Relaxed structures from a DFT study of a vacancy of Si next to interstitial H in Si (Fd-3m)

They can include metastable forms and reference structures, such as a clean host or a free molecule. Learned potentials proposed many of the starting structures, and made any amorphous part.

A periodic cell (HSi255, charge -1), relaxed in r2SCAN:
256
Lattice="-10.8885 10.8885 10.8885 10.8885 -10.8885 10.8885 10.8885 10.8885 -10.8885" pbc="T T T"
Si 9.532 9.535 -9.525
Si 10.89 8.167 -8.166
Si 8.166 10.894 -8.164
Si 9.526 6.807 -6.807
Si 6.804 9.532 -6.804
Si 5.442 5.448 -5.439
Si 8.164 8.171 -5.445
Si 13.613 8.161 -5.449
Si 5.463 10.893 -5.424
Si 4.078 4.102 -4.065
Si 6.805 6.809 -4.082
Si 12.246 6.798 -4.091
Si 4.089 9.53 -4.075
Si 9.528 9.529 -4.086
Si 6.841 12.246 -4.05
Si 4.092 14.975 -4.082
Si 8.165 5.445 -2.723
Si 13.61 5.431 -2.739
Si 2.721 5.461 -2.709
Si 5.454 8.174 -2.713
Si 10.887 8.167 -2.735
Si 2.725 10.889 -2.715
Si 8.227 10.893 -2.671
Si 5.462 13.613 -2.715
Si 2.726 16.3 -2.69
Si 4.08 1.361 -1.361
Si 1.357 4.092 -1.356
Si 6.803 4.082 -1.365
Si 12.246 4.078 -1.369
Si 4.085 6.819 -1.35
Si 9.532 6.806 -1.366
Si 14.967 6.787 -1.38
Si 1.356 9.532 -1.354
Si 6.826 9.53 -1.351
Si 12.25 9.512 -1.371
Si 4.092 12.25 -1.356
Si 1.359 14.949 -1.338
Si 0.003 0.006 0.002
Si 16.326 0.003 0.003
Si 2.722 2.728 0.001
Si 8.164 2.721 -0.006
Si 13.611 2.722 -0.006
Si 10.893 5.445 -0.004
Si 16.324 5.45 -0.002
Si 5.451 5.452 0.001
Si 2.721 8.176 0.009
Si 8.198 8.181 0.01
Si 5.46 10.892 0.005
Si 2.725 13.594 0.017
Si -0.005 16.323 0.01
Si 2.727 19.048 0.002
Si 12.245 1.359 1.349
Si 12.261 6.809 1.347
Si 14.965 -1.359 1.36
Si 1.356 1.373 1.364
Si 6.803 1.36 1.357
Si 17.692 1.365 1.363
Si 4.084 4.091 1.361
Si 9.53 4.081 1.355
Si 14.968 4.084 1.361
Si 1.352 6.814 1.365
Si 6.821 6.814 1.36
Si 4.089 9.534 1.364
Si 9.585 9.539 1.367
Si 1.354 12.238 1.373
Si 6.833 12.244 1.367
Si 4.092 14.967 1.361
Si 1.362 17.689 1.363
Si 16.328 -2.717 2.725
Si 2.721 -0.001 2.719
Si 8.166 -0.002 2.717
Si 13.61 0.003 2.723
Si -0.018 2.742 2.72
Si 5.438 2.719 2.719
Si 10.892 2.72 2.717
Si 16.332 2.726 2.726
Si 8.159 5.429 2.722
Si 13.605 5.445 2.72
Si 2.718 5.452 2.722
Si 10.874 8.122 2.733
Si -0.018 8.17 2.725
Si 5.454 8.172 2.721
Si 2.721 10.879 2.731
Si 8.203 10.885 2.726
Si -0.013 13.603 2.725
Si 5.46 13.606 2.719
Si 2.725 16.325 2.721
Si 9.528 -4.081 4.081
Si 14.969 -4.08 4.086
Si 1.362 -1.361 4.082
Si 6.804 -1.362 4.079
Si 12.251 -1.36 4.083
Si -1.362 1.368 4.085
Si 4.076 1.362 4.081
Si 9.532 1.358 4.076
Si 14.98 1.36 4.093
Si -4.088 4.091 4.089
Si 1.35 4.095 4.083
Si 6.798 4.075 4.082
Si 12.253 4.077 4.084
Si -1.394 6.821 4.085
Si 4.085 6.813 4.078
Si 9.516 6.775 4.092
Si 1.352 9.52 4.091
Si 6.823 9.531 4.08
Si -1.386 12.244 4.079
Si 4.089 12.247 4.077
Si 1.356 14.965 4.079
Si 12.166 9.402 4.21
Si 10.887 -5.432 5.444
Si 8.164 -2.722 5.44
Si 13.612 -2.717 5.45
Si 0.002 0.004 5.444
Si 5.439 -0.002 5.439
Si 10.89 0 5.444
Si 2.714 2.728 5.44
Si 8.168 2.715 5.436
Si -0.018 5.452 5.447
Si 5.442 5.45 5.437
Si -2.781 8.196 5.415
Si 8.17 8.162 5.449
Si -0.018 10.885 5.44
Si 5.454 10.89 5.438
Si -2.75 13.604 5.44
Si 2.721 13.602 5.435
Si -0.008 16.326 5.439
Si -2.718 2.728 5.454
Si 13.615 2.721 5.451
Si 10.885 5.423 5.455
Si 13.588 8.096 5.515
Si 2.718 8.158 5.453
Si 10.873 10.878 5.49
Si -4.18 12.237 6.73
Si 9.532 -6.8 6.805
Si 6.805 -4.084 6.801
Si 12.246 -4.075 6.813
Si 4.081 -1.363 6.802
Si 9.526 -1.359 6.803
Si 1.367 1.359 6.808
Si 6.81 1.358 6.792
Si 12.25 1.359 6.81
Si -1.351 4.075 6.825
Si 4.081 4.092 6.794
Si 9.523 4.069 6.811
Si -4.091 6.811 6.8
Si 1.356 6.792 6.819
Si 6.805 6.806 6.805
Si -1.394 9.525 6.79
Si 4.085 9.533 6.797
Si 9.516 9.518 6.836
Si 1.352 12.246 6.797
Si 6.821 12.251 6.797
Si -1.376 14.963 6.799
Si 4.085 14.961 6.792
Si 12.234 6.753 6.858
Si 5.457 2.737 8.136
Si -5.456 8.182 8.146
Si -2.778 10.895 8.12
Si 10.893 -8.162 8.166
Si 8.165 -5.444 8.165
Si 5.442 -2.727 8.162
Si 10.88 -2.717 8.173
Si 2.728 0 8.169
Si 8.16 -0.003 8.163
Si 0.018 2.709 8.194
Si 10.884 2.712 8.176
Si -2.722 5.445 8.165
Si 2.721 5.421 8.189
Si 8.168 5.445 8.166
Si -0.018 8.163 8.159
Si 5.442 8.173 8.16
Si 10.885 8.155 8.188
Si 2.718 10.889 8.159
Si 8.158 10.889 8.182
Si -5.453 13.613 8.161
Si -0.009 13.607 8.159
Si 5.451 13.61 8.158
Si 9.53 -9.521 9.53
Si 6.803 -6.801 9.529
Si 9.512 -4.077 9.536
Si 6.794 -1.357 9.524
Si 4.117 1.379 9.492
Si 9.514 1.358 9.534
Si -4.051 4.069 9.542
Si 6.805 4.09 9.521
Si -6.796 6.805 9.524
Si -1.351 6.786 9.536
Si 4.081 6.816 9.519
Si 9.523 6.8 9.542
Si -9.524 9.527 9.533
Si -4.087 9.521 9.519
Si 1.35 9.528 9.516
Si 6.798 9.529 9.536
Si -1.393 12.245 9.496
Si 4.084 12.25 9.52
Si -1.252 1.326 9.621
Si 1.389 4.034 9.576
Si 8.164 -8.161 10.89
Si 10.879 -5.436 10.892
Si 2.738 -2.726 10.856
Si 8.138 -2.718 10.895
Si 5.411 -0.008 10.872
Si 10.876 -0.003 10.896
Si -2.668 2.704 10.906
Si 2.791 2.672 10.939
Si 8.146 2.718 10.893
Si -5.427 5.437 10.886
Si 0.018 5.417 10.902
Si 5.457 5.475 10.874
Si -2.718 8.157 10.883
Si 2.714 8.17 10.883
Si 8.168 8.174 10.896
Si -5.445 10.884 10.885
Si -0.017 10.891 10.869
Si 0.205 0.009 11.033
Si 3.818 -1.134 12.191
Si 6.76 1.368 12.243
Si 4.118 4.119 12.232
Si -1.362 9.525 12.243
Si 9.496 -6.774 12.254
Si 6.708 -4.008 12.262
Si 9.502 -1.357 12.255
Si -1.252 3.99 12.285
Si 9.514 4.077 12.253
Si -4.047 6.772 12.253
Si 1.367 6.803 12.251
Si 6.81 6.818 12.253
Si -6.797 9.518 12.25
Si 1.896 1.115 12.495
Si 5.265 -2.571 13.547
Si 8.11 -5.397 13.604
Si 8.126 0.009 13.602
Si 0.206 2.577 13.602
Si 5.411 2.739 13.619
Si -2.662 5.393 13.606
Si 2.728 5.442 13.611
Si 8.16 5.447 13.614
Si -5.426 8.146 13.606
Si 0.002 8.167 13.606
H 2.223 -0.678 14.29
Si 3.819 1.419 14.745
Si 6.711 -1.326 14.937
Si 4.062 -4.053 14.955
Si -1.303 1.355 14.961
Si -4.062 4.074 14.969
Si 1.361 4.093 14.988
Si 6.794 4.086 14.967
Si -6.8 6.798 14.969
Si 5.266 0.064 16.182
Si 5.433 -5.424 16.317
Si -2.69 2.713 16.319
Si 2.738 2.754 16.336
Si -5.434 5.435 16.325
Si 4.062 -1.344 17.663
Si 1.373 1.376 17.69
Si 2.716 0.002 19.054

A periodic cell (HSi255, charge -1), relaxed in HSE06:
256
Lattice="-10.8781 10.8781 10.8781 10.8781 -10.8781 10.8781 10.8781 10.8781 -10.8781" pbc="T T T"
Si 9.523 9.527 -9.516
Si 10.88 8.159 -8.159
Si 8.159 10.884 -8.156
Si 9.516 6.801 -6.801
Si 6.798 9.523 -6.798
Si 5.437 5.443 -5.435
Si 8.157 8.164 -5.44
Si 13.6 8.154 -5.444
Si 5.46 10.884 -5.417
Si 4.075 4.095 -4.065
Si 6.799 6.803 -4.079
Si 12.235 6.793 -4.087
Si 4.086 9.522 -4.072
Si 9.519 9.521 -4.082
Si 4.09 14.962 -4.079
Si 6.838 12.235 -4.044
Si 8.158 5.441 -2.72
Si 13.597 5.429 -2.734
Si 2.719 5.454 -2.709
Si 5.45 8.166 -2.711
Si 10.876 8.16 -2.733
Si 2.723 10.88 -2.712
Si 8.224 10.884 -2.664
Si 5.458 13.601 -2.712
Si 2.724 16.285 -2.687
Si 4.076 1.359 -1.361
Si 1.356 4.088 -1.355
Si 6.797 4.078 -1.365
Si 12.234 4.075 -1.368
Si 4.081 6.811 -1.351
Si 9.523 6.8 -1.365
Si 14.954 6.785 -1.375
Si 1.355 9.523 -1.354
Si 6.821 9.521 -1.35
Si 12.237 9.503 -1.37
Si 4.09 12.239 -1.356
Si 1.358 14.935 -1.337
Si 0.004 0.007 0.002
Si 16.311 0.004 0.004
Si 2.72 2.726 0
Si 8.156 2.719 -0.007
Si 13.598 2.72 -0.006
Si 5.446 5.448 0
Si 10.883 5.441 -0.004
Si 2.719 8.167 0.007
Si 8.192 8.174 0.009
Si 5.456 10.882 0.005
Si 2.723 13.581 0.017
Si -0.004 16.308 0.01
Si 12.233 1.358 1.346
Si 12.25 6.804 1.345
Si 14.95 -1.357 1.358
Si 1.355 1.374 1.362
Si 6.797 1.359 1.355
Si 17.675 1.365 1.361
Si 4.08 4.088 1.359
Si 9.521 4.077 1.353
Si 14.954 4.081 1.36
Si 1.351 6.808 1.363
Si 6.816 6.808 1.358
Si 4.086 9.525 1.361
Si 9.579 9.531 1.365
Si 1.354 12.226 1.372
Si 6.829 12.232 1.365
Si 4.09 14.954 1.359
Si 1.362 17.672 1.361
Si 16.312 -2.713 2.722
Si 2.719 -0.001 2.716
Si 8.159 -0.002 2.714
Si 13.597 0.004 2.721
Si -0.019 2.742 2.717
Si 5.433 2.716 2.716
Si 10.882 2.718 2.713
Si 16.317 2.724 2.724
Si 2.715 5.447 2.719
Si 8.15 5.424 2.719
Si 13.592 5.442 2.717
Si 10.86 8.112 2.73
Si -0.018 8.163 2.723
Si 5.45 8.165 2.717
Si 2.719 10.869 2.729
Si 8.198 10.875 2.723
Si -0.012 13.59 2.723
Si 5.456 13.593 2.715
Si 2.723 16.31 2.718
Si 9.519 -4.076 4.077
Si 14.956 -4.076 4.081
Si 1.361 -1.36 4.078
Si 6.798 -1.36 4.074
Si 12.239 -1.359 4.079
Si -1.36 1.368 4.082
Si 4.072 1.361 4.077
Si 9.523 1.358 4.071
Si 14.967 1.359 4.09
Si -4.083 4.089 4.086
Si 1.348 4.092 4.079
Si 6.791 4.071 4.078
Si 12.242 4.074 4.079
Si -1.394 6.815 4.082
Si 4.081 6.808 4.073
Si 9.505 6.767 4.089
Si 1.351 9.51 4.088
Si 6.817 9.523 4.075
Si -1.385 12.232 4.075
Si 4.086 12.237 4.073
Si 1.355 14.951 4.075
Si 12.151 9.393 4.205
Si 10.876 -5.425 5.438
Si 8.157 -2.718 5.434
Si 13.6 -2.714 5.444
Si 0.003 0.005 5.438
Si 5.434 -0.002 5.433
Si 10.88 0.001 5.438
Si -2.714 2.727 5.449
Si 2.711 2.726 5.435
Si 8.161 2.713 5.43
Si 13.603 2.719 5.445
Si -0.019 5.447 5.443
Si 5.437 5.446 5.431
Si 10.875 5.417 5.45
Si 2.716 8.149 5.449
Si -2.781 8.19 5.408
Si 8.162 8.154 5.443
Si -0.018 10.875 5.435
Si 5.45 10.881 5.432
Si -2.747 13.592 5.435
Si 2.719 13.59 5.431
Si -0.008 16.311 5.434
Si 13.574 8.089 5.509
Si 10.86 10.867 5.485
Si -4.183 12.225 6.716
Si 9.523 -6.793 6.798
Si 6.799 -4.079 6.795
Si 12.235 -4.071 6.805
Si 4.078 -1.361 6.796
Si 9.516 -1.357 6.797
Si 1.366 1.358 6.802
Si 6.804 1.357 6.784
Si 12.24 1.359 6.803
Si -1.348 4.071 6.82
Si 4.077 4.089 6.787
Si 9.514 4.065 6.804
Si -4.087 6.805 6.793
Si 1.355 6.783 6.815
Si 6.798 6.8 6.798
Si -1.394 9.516 6.782
Si 4.081 9.524 6.79
Si 9.505 9.508 6.83
Si 1.351 12.235 6.79
Si 6.816 12.24 6.79
Si -1.375 14.949 6.792
Si 4.081 14.949 6.787
Si 12.222 6.746 6.851
Si 5.454 2.736 8.125
Si -5.45 8.176 8.136
Si -2.78 10.886 8.107
Si 10.883 -8.154 8.157
Si 8.158 -5.438 8.157
Si 5.437 -2.724 8.154
Si 10.87 -2.714 8.165
Si 2.727 0 8.161
Si 8.152 -0.003 8.156
Si 0.019 2.705 8.189
Si 10.874 2.71 8.168
Si -2.718 5.44 8.157
Si 2.718 5.412 8.186
Si 8.162 5.441 8.157
Si 10.875 8.148 8.181
Si -0.019 8.155 8.151
Si 5.437 8.166 8.152
Si 2.715 10.879 8.151
Si 8.15 10.879 8.174
Si -5.447 13.6 8.152
Si -0.009 13.595 8.151
Si 5.446 13.598 8.15
Si 9.521 -9.511 9.521
Si 6.797 -6.793 9.52
Si 9.503 -4.073 9.527
Si 6.788 -1.356 9.516
Si 4.117 1.378 9.48
Si 9.506 1.357 9.524
Si -4.044 4.064 9.534
Si 6.799 4.087 9.51
Si -6.788 6.799 9.514
Si -1.348 6.778 9.527
Si 4.077 6.811 9.509
Si 9.514 6.794 9.532
Si -9.514 9.518 9.523
Si -4.083 9.512 9.509
Si 1.348 9.519 9.506
Si 6.791 9.52 9.527
Si -1.394 12.233 9.484
Si 4.08 12.239 9.51
Si -1.241 1.321 9.62
Si 1.391 4.023 9.575
Si 2.734 -2.717 10.848
Si 8.156 -8.152 10.879
Si 5.431 -5.432 10.876
Si 10.869 -5.431 10.881
Si 8.131 -2.715 10.884
Si 5.406 -0.006 10.86
Si 10.866 -0.003 10.886
Si -2.661 2.701 10.897
Si 2.797 2.661 10.937
Si 8.139 2.717 10.881
Si -5.42 5.432 10.875
Si 0.019 5.409 10.893
Si 5.454 5.472 10.862
Si -2.714 8.148 10.871
Si -8.153 8.152 10.879
Si 2.711 8.163 10.872
Si 8.161 8.168 10.885
Si -5.439 10.874 10.874
Si -0.019 10.881 10.856
Si 0.222 0.009 11.034
Si 9.484 -6.764 12.243
Si 9.493 -1.355 12.244
Si 3.797 -1.108 12.18
Si 6.755 1.369 12.229
Si 4.117 4.117 12.219
Si 9.506 4.074 12.241
Si -4.04 6.763 12.241
Si 1.366 6.796 12.239
Si 6.804 6.813 12.241
Si -6.789 9.508 12.239
Si -1.36 9.516 12.23
Si 6.695 -3.996 12.251
Si -1.241 3.978 12.277
Si 1.941 1.091 12.507
Si 5.25 -2.556 13.53
Si 8.098 -5.387 13.59
Si 8.118 0.01 13.588
Si 0.222 2.564 13.589
Si 5.407 2.738 13.603
Si -2.654 5.383 13.592
Si 2.727 5.436 13.598
Si 8.152 5.442 13.6
Si -5.418 8.137 13.592
Si 0.003 8.159 13.593
H 2.218 -0.674 14.271
Si 3.797 1.418 14.705
Si 4.058 -4.045 14.938
Si 6.702 -1.323 14.921
Si -1.299 1.355 14.945
Si -4.057 4.07 14.955
Si 1.359 4.09 14.973
Si 6.788 4.082 14.954
Si -6.792 6.792 14.954
Si 5.25 0.068 16.154
Si 5.428 -5.416 16.299
Si -2.686 2.71 16.302
Si 2.734 2.75 16.315
Si -5.428 5.431 16.309
Si 4.058 -1.341 17.643
Si 1.371 1.375 17.672
Si 2.714 0.002 19.034

A periodic cell (HSi255, charge -1, net moment 2 μB), relaxed in HSE06:
256
Lattice="-10.8781 10.8781 10.8781 10.8781 -10.8781 10.8781 10.8781 10.8781 -10.8781" pbc="T T T"
Si 9.519 9.521 -9.518
Si 10.879 8.16 -8.158
Si 8.158 10.88 -8.157
Si 9.519 6.8 -6.799
Si 6.799 9.518 -6.798
Si 10.877 5.44 -5.436
Si 8.159 8.158 -5.436
Si 5.444 10.88 -5.435
Si 14.956 4.09 -4.071
Si 6.795 6.792 -4.083
Si 12.237 6.801 -4.074
Si 4.081 9.517 -4.08
Si 9.52 9.518 -4.074
Si 6.809 12.237 -4.071
Si 4.083 14.962 -4.082
Si 10.876 2.723 -2.721
Si 16.319 2.725 -2.72
Si 8.159 5.44 -2.72
Si 13.601 5.456 -2.704
Si 5.442 8.157 -2.721
Si 10.885 8.166 -2.711
Si 2.721 10.877 -2.72
Si 8.175 10.882 -2.704
Si 5.444 13.6 -2.72
Si 2.72 16.303 -2.705
Si 14.957 1.363 -1.36
Si 6.794 4.075 -1.369
Si 12.236 4.085 -1.36
Si 4.078 6.791 -1.37
Si 9.521 6.802 -1.361
Si 1.359 9.517 -1.36
Si 6.804 9.517 -1.36
Si 4.082 12.238 -1.36
Si 1.36 14.948 -1.35
Si 0 0.003 -0.002
Si 16.31 0.002 0.007
Si 2.72 2.72 -0.005
Si 8.158 2.722 -0.005
Si 13.598 2.725 0
Si 5.441 5.439 -0.005
Si 10.887 5.451 0.003
Si 2.721 8.154 -0.005
Si 8.17 8.168 0.003
Si -0.002 10.875 0.001
Si 5.444 10.879 0
Si 2.721 13.591 0.007
Si 0.001 16.316 0.005
Si 4.083 -1.36 1.359
Si 14.953 -1.361 1.363
Si 1.359 1.363 1.359
Si 6.799 1.36 1.356
Si 12.237 1.361 1.356
Si 17.677 1.363 1.36
Si 4.079 4.08 1.356
Si 9.521 4.084 1.355
Si 14.955 4.087 1.362
Si 1.358 6.8 1.358
Si 6.803 6.802 1.355
Si 12.247 6.819 1.361
Si 4.08 9.518 1.356
Si 9.538 9.528 1.361
Si 1.358 12.234 1.363
Si 6.806 12.236 1.362
Si -1.359 14.958 1.361
Si 4.082 14.958 1.36
Si 1.362 17.678 1.36
Si 16.315 -2.721 2.722
Si 2.718 -0.002 2.718
Si 8.158 -0.001 2.718
Si 13.596 0.001 2.721
Si -0.005 2.725 2.718
Si 5.432 2.713 2.717
Si 10.878 2.722 2.717
Si 16.317 2.725 2.719
Si 2.718 5.439 2.718
Si 8.144 5.425 2.718
Si 13.595 5.449 2.721
Si 10.844 8.125 2.729
Si -0.003 8.159 2.718
Si 5.441 8.159 2.717
Si 2.72 10.877 2.721
Si 8.168 10.876 2.721
Si -0.002 13.596 2.722
Si 5.444 13.598 2.719
Si -2.72 16.317 2.722
Si 2.721 16.317 2.721
Si 4.081 -4.078 4.081
Si 1.359 -1.36 4.081
Si 6.799 -1.361 4.08
Si 12.238 -1.361 4.079
Si -1.359 1.362 4.081
Si 4.075 1.356 4.08
Si 9.519 1.36 4.076
Si 14.961 1.361 4.08
Si -4.079 4.085 4.081
Si 1.358 4.08 4.08
Si 6.789 4.07 4.079
Si 12.239 4.081 4.078
Si -1.365 6.801 4.08
Si 4.079 6.8 4.076
Si 9.494 6.774 4.086
Si 1.358 9.518 4.079
Si 6.8 9.52 4.078
Si -1.366 12.236 4.077
Si 4.08 12.242 4.08
Si 1.359 14.958 4.08
Si 12.148 9.429 4.169
Si 5.442 -5.438 5.441
Si 2.72 -2.719 5.442
Si 8.159 -2.722 5.44
Si 13.598 -2.722 5.438
Si 0 0.001 5.442
Si 5.437 -0.003 5.44
Si 10.879 0 5.438
Si -2.719 2.723 5.441
Si 2.716 2.718 5.44
Si 8.157 2.715 5.437
Si 13.6 2.722 5.439
Si -0.003 5.44 5.44
Si 5.434 5.438 5.437
Si 10.873 5.43 5.444
Si -2.728 8.166 5.431
Si 2.719 8.16 5.438
Si 8.149 8.154 5.444
Si -0.003 10.879 5.438
Si 5.441 10.881 5.439
Si -2.731 13.594 5.435
Si 2.721 13.603 5.443
Si 13.588 8.125 5.473
Si 10.844 10.868 5.473
Si 9.521 -6.798 6.796
Si 6.795 -4.075 6.805
Si 12.237 -4.084 6.797
Si 4.077 -1.358 6.805
Si 9.519 -1.359 6.798
Si 1.361 1.358 6.805
Si 6.799 1.358 6.798
Si 12.241 1.36 6.797
Si -1.356 4.076 6.805
Si 4.077 4.08 6.798
Si 9.515 4.073 6.802
Si -4.079 6.802 6.796
Si 1.36 6.8 6.798
Si 6.792 6.796 6.802
Si 12.231 6.774 6.823
Si -1.365 9.518 6.797
Si 4.079 9.521 6.797
Si 9.494 9.512 6.823
Si -4.111 12.224 6.767
Si 1.358 12.24 6.798
Si 6.803 12.242 6.796
Si -1.367 14.954 6.795
Si 13.601 -5.454 8.142
Si -5.442 8.168 8.146
Si -2.735 10.882 8.142
Si -5.444 13.593 8.143
Si 8.159 -5.438 8.158
Si 5.435 -2.715 8.17
Si 10.877 -2.722 8.158
Si 2.722 0.003 8.17
Si 8.158 -0.002 8.159
Si 0.004 2.716 8.17
Si 5.441 2.721 8.154
Si 10.879 2.715 8.16
Si -2.719 5.44 8.158
Si 2.717 5.438 8.159
Si 8.157 5.438 8.159
Si -0.003 8.158 8.158
Si 5.434 8.16 8.16
Si 10.873 8.154 8.167
Si 2.718 10.88 8.159
Si 8.144 10.879 8.173
Si 9.521 -9.514 9.514
Si 6.794 -6.789 9.523
Si 12.236 -6.798 9.513
Si 9.511 -4.075 9.522
Si 1.364 -1.355 9.536
Si 6.791 -1.349 9.525
Si 4.089 1.37 9.52
Si 9.519 1.358 9.517
Si -4.07 4.075 9.523
Si 1.37 4.072 9.525
Si 6.8 4.081 9.517
Si -6.795 6.802 9.514
Si -1.356 6.792 9.522
Si 4.077 6.8 9.517
Si 9.515 6.796 9.525
Si -9.517 9.52 9.516
Si -4.079 9.517 9.513
Si 1.358 9.518 9.518
Si 6.789 9.519 9.528
Si -6.801 12.236 9.511
Si -1.368 12.237 9.508
Si 4.065 -4.047 9.55
Si -1.328 1.346 9.55
Si 8.158 -8.153 10.876
Si 5.434 -5.423 10.883
Si 10.876 -5.438 10.875
Si 8.147 -2.715 10.882
Si 2.744 -2.648 10.936
Si 0.072 0.025 10.936
Si 5.426 0.002 10.891
Si -2.704 2.715 10.883
Si 2.721 2.707 10.891
Si 8.163 2.721 10.876
Si -5.434 5.439 10.876
Si 0.004 5.428 10.882
Si 5.441 5.444 10.876
Si -8.156 8.159 10.876
Si -2.719 8.157 10.875
Si 2.716 8.157 10.88
Si 8.157 8.16 10.883
Si -5.439 10.879 10.873
Si -0.005 10.88 10.873
Si 9.51 -6.788 12.239
Si 9.512 -1.358 12.24
Si 6.797 1.37 12.228
Si 4.089 4.078 12.228
Si -4.069 6.791 12.239
Si 1.361 6.793 12.24
Si 6.799 6.8 12.239
Si -1.359 9.517 12.236
Si 6.767 -4.047 12.252
Si 3.996 -1.18 12.321
Si 1.54 1.277 12.321
Si -1.328 4.048 12.252
Si 8.143 -5.422 13.594
Si 5.381 -2.648 13.573
Si 8.147 0.003 13.594
Si 0.072 2.661 13.573
Si 5.426 2.707 13.596
Si -2.703 5.424 13.594
Si 2.722 5.428 13.594
Si -5.434 8.154 13.596
Si 0 8.156 13.597
H 2.127 -0.593 14.19
Si 3.995 1.276 14.777
Si 4.077 -4.059 14.948
Si -1.34 1.358 14.948
Si 6.791 4.072 14.946
Si 6.78 -1.355 14.953
Si -4.074 4.08 14.959
Si 1.364 4.061 14.953
Si -1.358 6.794 14.958
Si 4.077 6.793 14.955
Si 5.38 0.025 16.245
Si 2.744 2.661 16.245
Si 5.436 -5.427 16.308
Si -2.708 2.717 16.308
Si 0.007 5.431 16.309
Si 5.435 5.428 16.313
Si 4.065 4.048 17.645
Si 4.077 -1.35 17.656
Si 1.369 1.358 17.656
Si 2.717 -0.002 19.027
Si 0.009 2.717 19.025
